Relaxed crystal structures

Na5CoO2S (P4/mmm), relaxed in r2SCAN:
{"group": "P4/mmm", "cell": {"a": 4.558, "c": 7.973}, "sites": [["Na", "1a", 0, 0, 0], ["Na", "4i", 0, 0.5, 0.248], ["Co", "1b", 0, 0, 0.5], ["O", "2g", 0, 0, 0.2816], ["S", "1c", 0.5, 0.5, 0]]}

Na2FeOS (P4/mmm), relaxed in r2SCAN:
{"group": "P4/mmm", "cell": {"a": 4.486, "c": 3.777}, "sites": [["O", "1a", 0, 0, 0], ["Fe", "1b", 0, 0, 0.5], ["Na", "2f", 0, 0.5, 0], ["S", "1d", 0.5, 0.5, 0.5]]}

Na7Fe3O8 (C2), relaxed in r2SCAN:
{"group": "C2", "cell": {"a": 8.449, "b": 8.44, "c": 6.786, "beta": 89.5}, "sites": [["Fe", "2a", 0, 0.161, 0], ["Fe", "4c", 0.329, 0.9939, 0.2484], ["Na", "2a", 0, 0.8246, 0], ["Na", "2b", 0, 0.1557, 0.5], ["Na", "2b", 0, 0.8267, 0.5], ["Na", "4c", 0.2232, 0.3377, 0.2398], ["Na", "4c", 0.2096, 0.6497, 0.2711], ["O", "4c", 0.1786, 0.0291, 0.0334], ["O", "4c", 0.9462, 0.2967, 0.2113], ["O", "4c", 0.2142, 0.9801, 0.4815], ["O", "4c", 0.4464, 0.1741, 0.2481]]}

Na3Fe2O4 (C2221), relaxed in r2SCAN:
{"group": "C222_1", "cell": {"a": 8.37, "b": 8.7, "c": 6.394}, "sites": [["Fe", "4a", 0.3131, 0, 0], ["Fe", "4b", 0, 0.8359, 0.25], ["Na", "4b", 0, 0.1714, 0.25], ["Na", "8c", 0.2074, 0.3498, 0.9689], ["O", "8c", 0.1834, 0.0273, 0.7587], ["O", "8c", 0.9265, 0.3145, 0.9607]]}

Na3Fe2O4 (C2/c), relaxed in r2SCAN:
{"group": "C2/c", "cell": {"a": 10.528, "b": 7.878, "c": 5.449, "beta": 91.27}, "sites": [["Na", "4e", 0, 0.1092, 0.25], ["Na", "8f", 0.1047, 0.3681, 0.517], ["Fe", "8f", 0.2009, 0.1203, 0.9045], ["O", "8f", 0.1181, 0.3258, 0.0363], ["O", "8f", 0.1575, 0.0799, 0.5734]]}

Na3Co2O4 (C2/c), relaxed in r2SCAN:
{"group": "C2/c", "cell": {"a": 10.454, "b": 7.967, "c": 5.233, "beta": 90.22}, "sites": [["Na", "4e", 0, 0.1094, 0.25], ["Na", "8f", 0.106, 0.367, 0.9672], ["Co", "8f", 0.2051, 0.1226, 0.5979], ["O", "8f", 0.1187, 0.3289, 0.488], ["O", "8f", 0.1581, 0.0789, 0.9339]]}

Na3CoFeO4 (C2), relaxed in r2SCAN:
{"group": "C2", "cell": {"a": 10.363, "b": 8.001, "c": 5.383, "beta": 90.81}, "sites": [["Fe", "4c", 0.2015, 0.116, 0.6503], ["Co", "4c", 0.7992, 0.8733, 0.8507], ["O", "4c", 0.1186, 0.3135, 0.7722], ["O", "4c", 0.8791, 0.6636, 0.7232], ["O", "4c", 0.1606, 0.0782, 0.3179], ["O", "4c", 0.8455, 0.919, 0.1867], ["Na", "4c", 0.1064, 0.3595, 0.2721], ["Na", "4c", 0.8921, 0.6275, 0.2179], ["Na", "2a", 0, 0.1006, 0], ["Na", "2b", 0, 0.8812, 0.5]]}

Na3Fe2O2S2 (C2/c), relaxed in r2SCAN:
{"group": "C2/c", "cell": {"a": 12.223, "b": 8.602, "c": 5.632, "beta": 94.26}, "sites": [["Na", "4e", 0, 0.0775, 0.25], ["Na", "8f", 0.1165, 0.3449, 0.5287], ["Fe", "8f", 0.2, 0.1027, 0.9089], ["O", "8f", 0.1537, 0.0659, 0.588], ["S", "8f", 0.1155, 0.328, 0.0304]]}

Na7Fe3O4S4 (P-4), relaxed in r2SCAN:
{"group": "P-4", "cell": {"a": 5.5, "c": 9.983}, "sites": [["Fe", "1a", 0, 0, 0], ["Fe", "2g", 0, 0.5, 0.1831], ["Na", "1c", 0.5, 0.5, 0], ["Na", "2g", 0, 0.5, 0.8748], ["Na", "4h", 0.2667, 0.227, 0.3942], ["O", "4h", 0.1602, 0.2728, 0.0747], ["S", "4h", 0.2415, 0.7267, 0.3208]]}

Na3CuFeO4 (C2221), relaxed in r2SCAN:
{"group": "C222_1", "cell": {"a": 8.325, "b": 8.708, "c": 6.312}, "sites": [["Fe", "4a", 0.3127, 0, 0], ["Cu", "4b", 0, 0.835, 0.25], ["Na", "4b", 0, 0.1659, 0.25], ["Na", "8c", 0.2053, 0.3485, 0.9664], ["O", "8c", 0.1842, 0.0273, 0.7586], ["O", "8c", 0.923, 0.3149, 0.9609]]}

Na3Mn2O2S2 (C2), relaxed in r2SCAN:
{"group": "C2", "cell": {"a": 12.597, "b": 8.717, "c": 5.589, "beta": 94.51}, "sites": [["Mn", "4c", 0.1972, 0.104, 0.6646], ["Mn", "4c", 0.8011, 0.9029, 0.8444], ["S", "4c", 0.1187, 0.3377, 0.7903], ["S", "4c", 0.8792, 0.6715, 0.716], ["O", "4c", 0.1433, 0.0695, 0.3506], ["O", "4c", 0.8628, 0.9415, 0.17], ["Na", "4c", 0.1067, 0.346, 0.2878], ["Na", "4c", 0.8938, 0.6626, 0.2201], ["Na", "2a", 0, 0.0836, 0], ["Na", "2b", 0, 0.9274, 0.5]]}
